Relaxed structures from a DFT study of these cases:
- cleavage on the (100) plane of Co (Fm-3m)
- the (100) surface of Co (Fm-3m); cut between atomic planes 1.73 Å apart

They can include metastable forms, forms that only their symmetry keeps from distorting, and reference structures, such as a clean host or a free molecule. Many lattices were held, and may come from another functional. Learned potentials proposed many of the starting structures, and made any amorphous part.

The crystal (Co, net moment 1.6 μB), relaxed in PBEsol with the lattice free:
{"group": "Fm-3m", "cell": {"a": 3.468}, "sites": [["Co", "4a", 0, 0, 0]]}

A slab (9 Co atoms, net moment 14.9 μB), relaxed in PBEsol with the first 3 atoms held:
9
Lattice="2.4523 0 0 0 2.4523 0 0 0 26.4" pbc="T T F"
Co 0 0 11.452
Co 1.226 1.226 13.186
Co 0 0 14.92
Co 1.229 1.224 6.302
Co 0.002 2.45 7.967
Co 1.227 1.225 9.725
Co 1.225 1.227 16.648
Co 2.45 0.002 18.405
Co 1.224 1.229 20.071

The crystal (Co, net moment 1.8 μB), relaxed in r2SCAN with the lattice free:
{"group": "Fm-3m", "cell": {"a": 3.511}, "sites": [["Co", "4a", 0, 0, 0]]}

The crystal (Co, net moment 1.7 μB), relaxed in RPBE with the lattice free:
{"group": "Fm-3m", "cell": {"a": 3.555}, "sites": [["Co", "4a", 0, 0, 0]]}

A slab (18 Co atoms, net moment 29.6 μB), relaxed in PBEsol with the first 6 atoms held:
18
Lattice="2.4523 0 0 0 4.9047 0 0 0 26.4" pbc="T T F"
Co 0 0 11.452
Co 0 2.452 11.452
Co 1.226 1.226 13.186
Co 1.226 3.678 13.186
Co 0 0 14.92
Co 0 2.452 14.92
Co 1.231 1.226 6.31
Co 1.222 3.678 6.31
Co 0 0 7.973
Co 0 2.452 7.973
Co 1.226 1.226 9.728
Co 1.227 3.678 9.728
Co 1.227 1.226 16.644
Co 1.226 3.678 16.644
Co 0 0 18.399
Co 0 2.452 18.399
Co 1.222 1.226 20.063
Co 1.231 3.678 20.063
